Relaxed structures: amorphous Si62P30Y8 oxide

A learned potential made each cell by melting and quenching, and DFT then relaxed it at 0 K.

A cell of the glass, with its volume free (O68P10Si20Y2), relaxed in r2SCAN+rVV10:
100
Lattice="11.4509 0 0 0 11.4509 0 0 0 11.4509" pbc="T T T"
Si 6.767 8.547 0.158
Si 3.38 2.905 0.563
Si 4.15 7.64 0.719
O 9.909 4.167 0.777
Y 8.487 5.772 0.805
O 6.14 9.977 0.803
O 4.475 1.938 1.229
O 7.511 7.704 1.232
O 0.122 2.383 1.308
O 3.953 6.198 1.364
O 2.857 3.94 1.672
Si 10.584 3.508 2.019
O 4.419 8.623 2.01
O 11.201 9.218 2.248
P 5.382 9.835 2.153
O 4.398 11.026 2.222
O 6.912 4.744 2.309
Si 3.293 5.27 2.501
Si 4.531 1.15 2.613
O 9.582 2.615 2.983
O 0.037 4.392 3.067
O 9.099 5.58 3.052
O 2.025 5.984 3.171
O 6.282 9.704 3.3
P 10.66 8.579 3.439
P 7.72 5.165 3.512
O 5.816 1.4 3.585
O 11.222 7.118 3.678
O 9.204 8.508 3.736
O 3.475 1.629 3.795
O 4.262 4.953 3.764
Si 0.548 5.741 3.754
P 8.861 2.56 4.345
O 7.063 6.18 4.423
O 7.958 3.838 4.477
O 8.195 1.307 4.65
Si 4.789 1.724 4.841
Y 7.291 8.431 4.831
O 11.297 9.344 4.793
O 2.247 8.427 5.089
Si 4.342 4.599 5.325
O 10.044 2.798 5.416
O 0.622 5.487 5.444
O 5.009 3.164 5.523
P 1.101 9.119 5.659
O 2.788 4.472 5.915
O 5.725 9.561 5.9
O 8.603 9.97 5.892
O 4.666 0.63 5.988
O 5.089 5.711 6.228
O 1.435 10.553 6.234
P 1.592 5.139 6.574
Si 5.538 10.887 6.672
O 0.434 1.432 6.811
Si 10.342 1.956 6.764
O 6.901 7.373 6.856
P 8.377 10.975 6.939
O 7.003 0.205 6.981
O 9.43 0.649 6.987
O 0.54 8.406 6.974
P 6.241 6.11 7.202
O 2.116 6.376 7.333
Si 1.168 0.147 7.428
O 7.236 4.909 7.495
O 0.877 4.252 7.595
O 10.134 2.909 8.046
Si 1.434 7.665 8.114
O 4.869 10.744 8.153
O 2.479 0.494 8.27
O 3.594 3.431 8.272
O 8.526 10.335 8.342
O 0.122 10.906 8.549
O 5.598 6.044 8.649
Si 11.124 3.958 8.762
O 9.584 7.925 8.843
O 2.519 8.678 8.766
O 10.345 5.32 9.006
Si 3.849 0.099 9.063
Si 6.71 4.839 9.117
O 5.968 3.377 9.229
O 0.559 7.177 9.343
P 4.463 3.02 9.366
Si 8.907 9.242 9.454
O 4.508 1.473 9.642
Si 10.445 6.799 9.711
O 0.323 3.246 10.061
P 11.38 10.781 10.081
O 7.615 5.194 10.312
O 7.597 9.021 10.312
Si 2.522 9.277 10.29
O 10.036 10.132 10.344
O 3.474 10.579 10.314
O 1.012 9.873 10.643
O 11.433 0.711 10.712
O 4.087 3.666 10.754
O 5.376 7.787 11.136
O 10.068 6.908 11.212
Si 0.604 2.174 11.255
O 2.207 2 11.358
O 2.824 8.169 11.395

A cell of the glass, with its volume free (O67P9Si20Y3), relaxed in r2SCAN+rVV10:
99
Lattice="11.2027 0 0 0 11.2027 0 0 0 11.2027" pbc="T T T"
O 10.053 7.519 0.032
P 10.069 1.097 0.258
O 3.515 8.464 0.298
O 0.382 0.939 0.487
O 3.23 1.277 0.543
O 9.385 10.981 0.51
O 5.447 2.395 0.916
O 1.05 8.212 1.002
O 2.044 10.459 0.964
O 9.414 2.197 1.056
P 2.465 8.992 1.15
O 1.42 3.747 1.175
Y 7.376 2.18 2.113
P 0.923 4.239 2.442
O 0.104 5.579 2.358
O 7.238 4.223 2.527
O 8.926 6.91 2.646
O 2.736 8.708 2.697
O 7.852 0.218 3.024
O 6.31 6.635 3.107
O 11.198 3.246 3.247
O 7.297 9.03 3.228
O 4.661 4.712 3.414
Si 10.222 6.29 3.367
O 2.027 4.558 3.53
Si 6.26 5.037 3.463
Si 7.627 7.457 3.458
O 9.552 9.745 3.796
P 8.061 10.236 3.888
O 6.12 2.217 4.019
O 0.877 9.771 4.147
Si 3.418 4.156 4.235
O 10.926 7.468 4.196
Si 2.331 9.082 4.227
O 3.641 2.507 4.381
O 9.811 5.102 4.413
Si 10.236 3.562 4.533
Si 10.746 9.017 4.611
O 9.013 2.453 4.675
O 3.307 10.176 4.826
P 5.031 2.041 4.986
O 6.748 4.944 5.045
O 8.033 7.24 5.056
O 7.697 10.355 5.337
O 2.312 7.873 5.364
O 4.917 0.617 5.45
O 3.37 4.663 5.785
O 10.252 0.427 5.995
O 10.861 3.1 5.989
Si 7.412 6.056 6.004
Si 9.686 1.918 6.119
Si 4.136 10.577 6.148
O 10.628 9.104 6.228
O 5.183 2.885 6.283
O 5.021 9.431 6.732
O 6.253 6.833 6.832
Si 4.095 3.866 7.021
Si 2.354 7.597 6.965
O 8.418 5.372 7.08
Si 10.423 10.456 7.117
O 3.057 11.164 7.304
Y 7.045 9.842 7.401
O 8.845 1.965 7.478
O 1.293 6.494 7.459
O 3.754 7.101 7.515
O 6.202 0.59 7.736
O 0.634 10.947 7.837
O 3.047 3.05 7.912
Si 5.13 6.453 7.914
O 2.075 8.966 7.856
O 4.952 4.847 7.964
O 9.242 10.284 8.149
P 2.029 10.456 8.218
Si 8.941 5.269 8.618
O 10.371 5.972 8.723
O 7.793 8.071 8.691
Si 0.765 5.925 8.892
Si 8.821 2.265 9.073
O 9.199 3.804 9.184
Si 6.374 0.722 9.305
O 1.466 4.527 9.307
Si 2.404 3.201 9.413
O 5.618 6.984 9.38
O 7.781 5.814 9.639
O 7.38 1.966 9.72
O 2.317 10.715 9.679
O 1.687 1.849 9.844
P 7.112 7.223 9.78
O 6.983 10.521 9.794
O 9.95 1.42 9.902
O 4.932 1.178 9.987
O 1.1 6.976 10.096
O 0.06 9.29 10.075
Y 8.893 9.414 10.318
O 3.742 3.335 10.433
P 0.212 8.016 10.872
Si 1.879 0.577 11.012
P 4.387 2.08 11.123
O 7.288 7.853 11.103

A cell of the glass, with its volume free (O68P10Si20Y2), relaxed in r2SCAN+rVV10:
100
Lattice="11.5016 0 0 0 11.5016 0 0 0 11.5016" pbc="T T T"
P 5.875 4.834 0.055
O 10.609 4.395 0.247
O 7.417 5.216 0.19
P 4.904 10.622 0.446
O 3.557 11.128 0.557
P 0.211 5.214 0.757
O 5.109 9.089 0.78
Si 9.399 0.574 1.15
Si 9.935 7.518 1.219
O 10.592 8.972 1.177
Si 0.169 10.16 1.169
O 10.884 0.038 1.485
O 5.369 4.76 1.529
O 8.358 10.815 1.522
O 5.917 11.285 1.537
O 11.184 6.494 1.552
O 1.164 4.59 1.796
O 8.799 1.81 1.968
O 2.547 2.5 2.072
O 3.074 7.723 2.145
O 8.628 7.573 2.202
Si 4.592 8.368 2.173
O 1.388 9.88 2.166
P 7.135 10.902 2.429
P 1.412 3.223 2.626
O 5.855 7.442 2.592
O 0.065 2.589 2.882
O 6.476 2.778 2.921
Si 5.708 4.188 3.023
Si 2.484 9.057 2.996
Si 7.352 7.948 3.093
O 6.96 9.555 3.089
O 4.05 9.6 3.158
Si 7.867 2.019 3.311
O 7.243 0.444 3.51
O 6.81 5.153 3.708
O 4.384 4.294 3.94
O 1.737 3.953 4.021
O 9.527 9.895 4.188
O 1.846 8.765 4.436
O 8.719 2.429 4.544
O 7.585 7.423 4.593
Si 3.089 4.132 4.89
O 1.587 1.049 4.988
Y 10.904 2.335 4.973
O 10.433 4.611 5.006
Si 7.079 5.958 5.057
P 9.984 10.355 5.507
O 10.412 0.269 5.701
O 3.292 2.785 5.781
O 2.755 5.346 5.91
O 5.671 6.06 5.9
Si 1.31 8.985 5.923
O 8.132 5.186 5.985
O 11.225 9.378 5.994
P 2.068 1.846 6.156
P 9.69 5.081 6.202
O 0.929 2.665 6.722
O 1.289 7.527 6.667
O 8.977 9.941 6.677
O 10.102 6.39 6.801
O 2.215 9.997 6.777
O 3.815 7.443 6.855
Si 2.485 6.47 7.025
P 5.324 7.102 7.018
O 6.207 8.264 7.016
O 2.789 0.998 7.264
O 9.778 3.938 7.278
Si 2.88 11.003 7.835
Y 10.441 8.158 8.013
Si 8.461 10.369 8.22
O 4.362 10.574 8.198
O 5.316 6.252 8.342
O 6.871 10.572 8.346
O 9.154 0.313 8.497
O 2.271 5.957 8.544
O 0.078 9.935 8.702
Si 10.136 4.086 8.885
O 0.152 4.561 9.023
O 8.947 9.179 9.134
Si 5.571 10.073 9.119
O 2.159 11.062 9.315
O 0.103 7.205 9.435
O 9.869 2.641 9.463
O 9.066 5.129 9.479
Si 0.942 5.881 9.532
O 5.257 8.549 9.605
Si 9.892 1.086 9.678
Si 5.762 7.031 9.723
P 0.702 10.796 9.723
O 11.486 0.661 9.814
O 7.349 6.969 9.777
Si 8.361 6.019 10.596
O 5.644 10.838 10.603
O 5.616 3.685 10.713
O 5.205 6.202 11.029
O 9.198 0.737 11.081
O 0.77 10.215 11.142
O 1.244 5.675 11.157
O 9.367 7.023 11.316

A cell of the glass, with its volume free (O67P9Si20Y3), relaxed in r2SCAN+rVV10:
99
Lattice="11.0798 0 0 0 11.0798 0 0 0 11.0798" pbc="T T T"
O 7.726 6.309 0.208
Si 6.757 7.582 0.298
O 4.294 5.362 0.355
O 1.727 5.531 0.591
O 8.937 10.843 0.571
Si 8.228 1.161 1.013
O 1.158 8.544 1.057
O 1.171 0.755 1.232
P 3.07 5.726 1.221
O 3.277 7.195 1.621
O 0.683 3.218 1.682
O 6.079 7.653 1.737
O 6.8 0.965 1.783
O 9.207 1.931 2.011
Y 10.764 5.423 2.159
P 1.418 1.971 2.251
O 8.781 4.554 2.317
O 9.394 7.353 2.329
O 5.351 3.145 2.373
Si 1.95 7.958 2.356
O 2.859 2.121 2.482
O 3.209 4.844 2.477
Si 6.247 1.935 2.959
Si 8.826 3.161 3.049
O 1.104 6.849 3.092
Si 4.592 4.312 3.183
Si 5.954 7.2 3.294
O 2.664 9.079 3.279
O 5.521 5.63 3.377
O 0.682 1.464 3.551
P 8.998 7.587 3.745
O 7.445 2.654 3.77
O 5.469 0.972 4.037
O 7.463 7.314 3.981
O 4.905 8.139 4.054
O 10.005 3.262 4.161
O 9.397 8.873 4.402
O 4.105 3.691 4.575
O 9.78 6.443 4.554
Si 3.564 9.038 4.64
Si 10.714 1.899 4.745
O 7.081 10.308 5.037
O 9.624 0.799 5.056
P 5.816 11.059 5.171
O 4.552 10.213 5.303
O 2.213 10.035 5.49
O 3.105 7.786 5.699
O 0.412 4.96 5.767
Si 10.401 6.09 6.013
O 0.423 2.361 6.092
Si 3.928 4.001 6.118
Y 9.107 10.162 6.129
O 4.173 5.634 6.218
O 5.912 0.799 6.484
O 2.522 3.666 6.738
Si 0.89 3.741 6.788
P 3.563 6.888 6.807
P 1.602 10.246 6.848
O 5.143 3.306 6.886
O 9.022 5.708 6.86
O 11.072 7.288 6.922
O 0.139 10.494 6.851
O 8.408 8.151 7.123
Si 5.605 1.944 7.578
O 2.386 0.286 7.66
O 2.36 6.515 7.707
P 8.344 6.808 7.731
O 4.634 7.565 7.673
O 1.873 8.988 7.734
O 6.883 6.33 7.924
Si 1.126 7.589 8.031
O 0.37 4.168 8.218
O 6.942 2.246 8.397
O 4.38 1.445 8.512
Si 5.524 6.684 8.758
P 3.495 0.206 8.855
O 4.745 5.304 8.932
O 4.219 10.026 8.897
O 9.024 6.704 9.113
O 8.724 10.176 9.176
O 8.1 4.316 9.628
O 0.761 7.624 9.593
Si 7.172 3.009 9.817
O 0.349 1.785 10.031
O 2.984 3.588 9.984
O 2.769 0.649 10.137
O 5.72 7.477 10.117
Si 4.37 4.278 10.159
O 0.734 10.228 10.202
Y 0.84 3.827 10.286
O 5.709 3.399 10.399
Si 8.815 5.579 10.35
P 8.756 9.725 10.572
Si 1.187 0.633 10.681
Si 0.42 8.76 10.742
O 7.943 1.984 10.755
O 9.877 8.695 10.921
O 10.219 5.262 11.018
O 7.478 9.007 11.075

A cell of the glass, with its volume free (O68P10Si20Y2), relaxed in r2SCAN+rVV10:
100
Lattice="11.2389 0 0 0 11.2389 0 0 0 11.2389" pbc="T T T"
O 7.559 1.673 0.125
O 9.108 6.131 0.133
O 5.541 7.309 0.183
O 7.411 4.126 0.6
O 9.788 8.588 0.686
Si 5.858 8.794 0.721
P 0.833 0.664 0.833
O 10.887 1.705 1.114
O 0.509 10.532 1.165
O 2.61 3.834 1.299
Si 8.566 5.159 1.303
O 1.966 7.448 1.417
O 8.872 10.994 1.371
O 9.909 4.207 1.471
O 7.275 8.92 1.482
O 2.038 1.281 1.611
Si 8.836 9.372 1.695
O 4.689 9.151 1.865
Si 10.53 2.918 2.157
Si 2.165 2.734 2.362
O 7.871 5.733 2.585
O 0.686 3.156 2.916
P 1.879 7.479 2.86
O 9.324 2.373 3.119
O 5.396 7.12 3.133
P 4.655 8.389 3.193
O 9.371 8.995 3.186
O 1.91 5.976 3.432
O 0.717 8.24 3.519
O 3.205 2.628 3.556
O 3.138 8.207 3.591
O 7.188 3.494 4.025
O 3.917 0.1 4.059
Si 10.418 8.216 4.147
P 8.587 3.061 4.306
Y 6.374 5.524 4.345
O 10.205 6.606 4.299
O 5.331 9.269 4.286
O 9.552 4.212 4.722
O 4.037 5.441 4.669
O 6.387 0.248 4.802
P 2.564 5.443 4.795
P 5.013 10.779 4.828
Si 2.834 2.576 5.143
O 2.016 4.083 5.209
O 8.572 1.947 5.331
P 9.533 5.719 5.45
O 1.595 1.561 5.456
O 8.094 6.152 5.467
O 10.419 8.951 5.577
O 1.895 6.441 5.754
Si 7.552 0.783 5.911
O 8.576 10.78 5.897
O 4.042 2.405 6.122
O 4.735 10.414 6.309
Si 9.928 10.179 6.53
O 2.558 8.743 6.627
O 10.334 5.65 6.659
O 11.166 11.199 6.67
Si 1.268 0.817 6.846
O 5.983 5.265 6.758
Si 2.474 7.2 7.066
O 6.842 1.378 7.16
O 4.018 6.737 7.157
Si 3.472 9.918 7.25
O 2.492 11.153 7.376
P 4.919 5.592 7.75
O 9.692 2.218 7.882
O 1.287 1.908 8.045
Y 5.13 2.331 8.005
O 9.482 9.709 8.001
O 4.074 4.427 8.18
O 1.535 6.847 8.293
O 6.762 9.493 8.457
O 4.169 9.386 8.591
Si 8.281 9.361 9.016
O 5.117 0.493 9.074
O 5.437 6.336 9.051
Si 5.457 10.2 9.222
P 9.828 2.417 9.308
Si 1.322 2.211 9.598
O 8.734 7.934 9.624
O 11.16 3.057 9.835
O 6.24 3.187 9.819
O 8.75 3.385 9.948
Si 1.557 6.758 9.923
O 2.654 2.976 10.07
O 9.713 1.108 10.164
O 3.102 7.305 10.208
O 8.181 10.417 10.247
O 0.107 7.357 10.322
Si 4.536 6.545 10.42
O 1.585 5.255 10.523
O 1.19 0.88 10.555
P 7.397 3.096 10.717
Si 9.787 7.462 10.775
O 5.588 9.847 10.807
Si 2.792 4.307 11.016
O 4.207 5.066 10.993
Si 8.605 0.406 11.151

A cell of the glass, with its volume free (O65P9Si19Y3), relaxed in r2SCAN+rVV10:
96
Lattice="10.915 0 0 0 10.915 0 0 0 10.915" pbc="T T T"
O 6.846 6.183 0.017
O 2.939 6.5 0.13
O 6.161 8.715 0.148
Si 1.589 1.93 0.169
Si 10.749 4.53 0.249
O 8.722 8.09 0.217
O 0.537 3.106 0.502
O 5.05 4.308 0.558
O 7.837 1.662 0.675
O 0.675 5.737 0.878
Si 9.783 9.055 0.905
Si 3.725 3.547 1.03
O 9.309 4.46 1.05
O 9.288 10.533 1.341
O 2.029 0.956 1.433
Si 2.232 6.033 1.533
P 5.997 9.384 1.54
O 5.899 10.83 1.462
O 2.634 4.471 1.782
Si 8.71 0.992 1.887
O 4.686 8.695 2.119
O 4.094 2.445 2.174
O 9.757 2.19 2.297
O 10.26 8.317 2.279
O 7.208 8.764 2.349
Si 9.082 3.673 2.432
O 3.767 6.436 2.491
O 1.544 7.19 2.585
Si 2.985 1.395 2.663
O 7.564 3.388 3.015
P 4.404 7.579 3.221
O 7.921 0.802 3.279
O 8.291 6.568 3.276
P 0.432 7.933 3.291
O 3.785 0.281 3.541
O 9.822 4.623 3.578
O 1.861 2.034 3.685
O 5.797 7.115 3.718
Si 7.264 7.864 3.72
Si 7.337 2.108 4.044
O 0.904 9.084 4.089
P 9.337 5.944 4.232
O 10.62 6.876 4.232
O 5.942 10.041 4.168
O 3.629 8.184 4.342
O 5.79 1.694 4.411
P 5.085 0.257 4.499
O 10.814 2.299 5.1
O 7.871 8.378 5.065
P 1.414 1.959 5.151
O 8.184 2.516 5.378
O 8.881 5.735 5.62
Y 2.526 9.495 5.678
O 1.626 0.626 5.779
O 2.147 3.126 5.822
O 4.438 0.175 5.865
Si 9.579 2.343 6.188
O 1.447 7.856 6.643
O 5.886 6.392 6.794
Y 7.85 7.328 6.941
O 9.525 0.944 6.969
O 3.619 4.882 7.081
O 0.481 5.621 7.202
Si 2.906 3.451 7.289
O 9.937 3.498 7.252
P 0.544 7.136 7.602
O 3.941 2.339 7.65
O 10.061 7.647 7.727
O 3.573 9.631 7.737
Si 4.795 5.795 7.767
O 7.16 10.859 7.795
Y 5.056 0.617 8.064
Si 0.145 4.296 8.108
Si 8.586 0.462 8.205
O 1.566 3.528 8.262
O 3.923 6.904 8.607
O 1.305 10.002 8.603
O 5.515 4.902 8.941
O 7.303 7.845 8.898
O 1.265 7.072 9.015
P 2.825 9.952 9.02
O 9.585 10.426 9.073
O 8.431 1.819 9.193
O 3.375 0.28 9.623
O 10.463 4.683 9.56
Si 2.771 7.227 9.65
Si 0.15 10.451 9.687
O 6 1.621 9.855
O 2.929 8.811 10.05
O 0.678 0.991 10.126
P 7.327 2.16 10.226
O 7.332 3.696 10.323
Si 6.135 4.833 10.408
Si 7.297 7.678 10.445
O 2.961 2.757 10.728
O 0.154 9.348 10.881
